Relaxed structures from a DFT study of SiHOH adsorbed on Ru/Si-terminated CsCl-type RuSi(110)

They can include metastable forms and reference structures, such as a clean host or a free molecule. Learned potentials proposed many of the starting structures, and made any amorphous part.

A slab (H2ORu32Si33), relaxed in rev-vdW-DF2 with the first 32 atoms held:
68
Lattice="10.1525 0 0 -3.3842 9.5719 0 0 0 22.5" pbc="T T F"
Ru 0.846 1.196 6
Si 3.384 1.196 6
Ru 5.922 1.196 6
Si 8.46 1.196 6
Si 0 3.59 6
Ru 2.538 3.59 6
Si 5.076 3.59 6
Ru 7.614 3.59 6
Ru -0.846 5.982 6
Si 1.692 5.982 6
Ru 4.23 5.982 6
Si 6.768 5.982 6
Si -1.692 8.375 6
Ru 0.846 8.375 6
Si 3.384 8.375 6
Ru 5.922 8.375 6
Si 0 0 8.072
Ru 2.538 0 8.072
Si 5.076 0 8.072
Ru 7.614 0 8.072
Ru -0.846 2.393 8.072
Si 1.692 2.393 8.072
Ru 4.23 2.393 8.072
Si 6.768 2.393 8.072
Si -1.692 4.786 8.072
Ru 0.846 4.786 8.072
Si 3.384 4.786 8.072
Ru 5.922 4.786 8.072
Ru -2.538 7.179 8.072
Si 0 7.179 8.072
Ru 2.538 7.179 8.072
Si 5.076 7.179 8.072
Ru 0.836 1.208 10.109
Ru 5.933 1.185 10.108
Ru 2.536 3.591 10.089
Ru 7.629 3.583 10.108
Ru -0.843 5.98 10.089
Ru 4.228 5.984 10.089
Ru 0.849 8.374 10.089
Ru 5.908 8.381 10.109
Si 3.385 1.196 10.185
Si 8.461 1.196 10.22
Si 0.02 3.618 10.152
Si 5.065 3.597 10.177
Si 1.692 5.982 10.191
Si 6.769 5.982 10.185
Si 3.363 8.347 10.152
Si -1.68 8.367 10.178
Ru 4.211 2.403 12.125
Ru 0.836 4.77 12.125
Ru 5.906 4.8 12.126
Ru -2.522 7.164 12.126
Ru 2.549 7.194 12.125
Ru -0.827 9.562 12.127
Ru 7.625 0.016 12.2
Si 6.715 2.43 12.184
Ru 9.294 2.377 12.201
Si -3.335 9.537 12.178
Si 5.096 0.026 12.319
Si 1.676 2.372 12.308
Si 3.374 4.793 12.273
Si 8.443 4.758 12.32
Si 0.007 7.174 12.268
Si 5.09 7.201 12.307
Si 8.417 1.225 14.194
H 6.764 9.563 15.02
H 7.446 1.915 15.103
O 9.398 0.526 15.334

A slab (H2ORu32Si33), relaxed in rev-vdW-DF2 with the first 32 atoms held:
68
Lattice="10.1525 0 0 -3.3842 9.5719 0 0 0 22.5" pbc="T T F"
Ru 0.846 1.196 6
Si 3.384 1.196 6
Ru 5.922 1.196 6
Si 8.46 1.196 6
Si 0 3.59 6
Ru 2.538 3.59 6
Si 5.076 3.59 6
Ru 7.614 3.59 6
Ru -0.846 5.982 6
Si 1.692 5.982 6
Ru 4.23 5.982 6
Si 6.768 5.982 6
Si -1.692 8.375 6
Ru 0.846 8.375 6
Si 3.384 8.375 6
Ru 5.922 8.375 6
Si 0 0 8.072
Ru 2.538 0 8.072
Si 5.076 0 8.072
Ru 7.614 0 8.072
Ru -0.846 2.393 8.072
Si 1.692 2.393 8.072
Ru 4.23 2.393 8.072
Si 6.768 2.393 8.072
Si -1.692 4.786 8.072
Ru 0.846 4.786 8.072
Si 3.384 4.786 8.072
Ru 5.922 4.786 8.072
Ru -2.538 7.179 8.072
Si 0 7.179 8.072
Ru 2.538 7.179 8.072
Si 5.076 7.179 8.072
Ru 0.85 1.196 10.083
Ru 5.923 1.192 10.085
Si -0.027 3.555 10.143
Ru 2.518 3.607 10.13
Ru 7.615 3.59 10.082
Ru -0.829 5.972 10.118
Ru 0.896 8.341 10.146
Ru 5.92 8.372 10.085
Si 3.384 1.194 10.178
Si 8.465 1.2 10.169
Si 5.09 3.578 10.179
Si 1.679 5.972 10.183
Ru 4.175 6.021 10.157
Si 6.769 5.981 10.178
Si -1.704 8.382 10.181
Si 3.411 8.414 10.16
Ru 2.53 0.021 12.122
Ru 7.636 0.025 12.117
Ru -0.835 2.399 12.113
Ru 4.246 2.357 12.123
Ru 5.955 4.783 12.12
Ru 7.581 7.18 12.125
Si 3.479 4.697 12.206
Ru 0.846 4.818 12.203
Si -0.099 7.223 12.207
Si 0.013 0.003 12.283
Si 5.077 0.01 12.273
Si 1.698 2.401 12.29
Si 6.772 2.405 12.28
Si -1.682 4.795 12.308
Ru 2.546 7.217 12.324
Si 5.084 7.184 12.268
Si 1.761 5.818 14.012
H 2.629 7.427 13.998
O 1.934 5.782 15.643
H 1.509 5.034 16.099

A slab (H2ORu32Si33), relaxed in rev-vdW-DF2 with the first 32 atoms held:
68
Lattice="10.1525 0 0 -3.3842 9.5719 0 0 0 22.5" pbc="T T F"
Ru 0.846 1.196 6
Si 3.384 1.196 6
Ru 5.922 1.196 6
Si 8.46 1.196 6
Si 0 3.59 6
Ru 2.538 3.59 6
Si 5.076 3.59 6
Ru 7.614 3.59 6
Ru -0.846 5.982 6
Si 1.692 5.982 6
Ru 4.23 5.982 6
Si 6.768 5.982 6
Si -1.692 8.375 6
Ru 0.846 8.375 6
Si 3.384 8.375 6
Ru 5.922 8.375 6
Si 0 0 8.072
Ru 2.538 0 8.072
Si 5.076 0 8.072
Ru 7.614 0 8.072
Ru -0.846 2.393 8.072
Si 1.692 2.393 8.072
Ru 4.23 2.393 8.072
Si 6.768 2.393 8.072
Si -1.692 4.786 8.072
Ru 0.846 4.786 8.072
Si 3.384 4.786 8.072
Ru 5.922 4.786 8.072
Ru -2.538 7.179 8.072
Si 0 7.179 8.072
Ru 2.538 7.179 8.072
Si 5.076 7.179 8.072
Ru 0.858 1.184 10.108
Ru 5.911 1.207 10.111
Ru 2.554 3.583 10.108
Ru 7.611 3.592 10.089
Ru -0.849 5.985 10.089
Ru 4.233 5.981 10.089
Ru 0.832 8.382 10.11
Ru 5.925 8.374 10.089
Si 3.388 1.194 10.22
Si 8.46 1.196 10.183
Si -0.012 3.598 10.176
Si 5.097 3.619 10.151
Si 1.693 5.984 10.183
Si 6.768 5.982 10.19
Si -1.713 8.347 10.151
Si 3.394 8.368 10.179
Ru 9.286 2.403 12.124
Ru 0.83 4.802 12.124
Ru 5.912 4.772 12.125
Ru -2.529 7.193 12.124
Ru 2.552 7.161 12.126
Ru 4.252 9.565 12.126
Ru 2.549 0.018 12.201
Si 1.633 2.434 12.179
Ru 4.216 2.377 12.202
Si 1.745 9.534 12.205
Si 0.022 0.026 12.315
Si 6.751 2.374 12.307
Si 3.367 4.756 12.316
Si 8.452 4.792 12.274
Si 0.012 7.202 12.307
Si 5.082 7.174 12.265
Si 3.311 1.247 14.17
H 2.34 1.933 15.097
O 4.384 0.486 15.198
H 4.223 0.598 16.149

A slab (H2ORu32Si33), relaxed in rev-vdW-DF2 with the first 32 atoms held:
68
Lattice="10.1525 0 0 -3.3842 9.5719 0 0 0 22.5" pbc="T T F"
Ru 0.846 1.196 6
Si 3.384 1.196 6
Ru 5.922 1.196 6
Si 8.46 1.196 6
Si 0 3.59 6
Ru 2.538 3.59 6
Si 5.076 3.59 6
Ru 7.614 3.59 6
Ru -0.846 5.982 6
Si 1.692 5.982 6
Ru 4.23 5.982 6
Si 6.768 5.982 6
Si -1.692 8.375 6
Ru 0.846 8.375 6
Si 3.384 8.375 6
Ru 5.922 8.375 6
Si 0 0 8.072
Ru 2.538 0 8.072
Si 5.076 0 8.072
Ru 7.614 0 8.072
Ru -0.846 2.393 8.072
Si 1.692 2.393 8.072
Ru 4.23 2.393 8.072
Si 6.768 2.393 8.072
Si -1.692 4.786 8.072
Ru 0.846 4.786 8.072
Si 3.384 4.786 8.072
Ru 5.922 4.786 8.072
Ru -2.538 7.179 8.072
Si 0 7.179 8.072
Ru 2.538 7.179 8.072
Si 5.076 7.179 8.072
Ru 0.844 1.198 10.089
Ru 5.936 1.19 10.111
Ru 2.536 3.591 10.089
Ru 7.618 3.587 10.089
Ru -0.843 5.981 10.089
Ru 4.215 5.989 10.108
Ru 0.857 8.365 10.11
Ru 5.911 8.388 10.108
Si 3.374 1.204 10.179
Si 8.482 1.226 10.151
Si 0 3.589 10.19
Si 5.076 3.589 10.183
Si 1.672 5.953 10.151
Si 6.78 5.974 10.176
Si -1.691 8.377 10.184
Si 3.381 8.378 10.22
Ru 2.516 0.007 12.126
Ru 4.216 2.411 12.126
Ru 9.297 2.379 12.125
Ru 0.856 4.799 12.124
Ru 5.938 4.77 12.124
Ru -2.518 7.169 12.124
Si 5.023 0.037 12.205
Si 5.135 7.137 12.179
Ru 2.552 7.196 12.202
Ru 4.221 9.554 12.201
Si 1.686 2.397 12.265
Si 6.756 2.37 12.306
Si -1.683 4.78 12.274
Si 3.401 4.816 12.315
Si 0.018 7.198 12.307
Si 6.746 9.546 12.316
Si 3.457 8.325 14.169
H 4.429 7.64 15.097
O 2.388 9.091 15.197
H 2.551 8.985 16.149
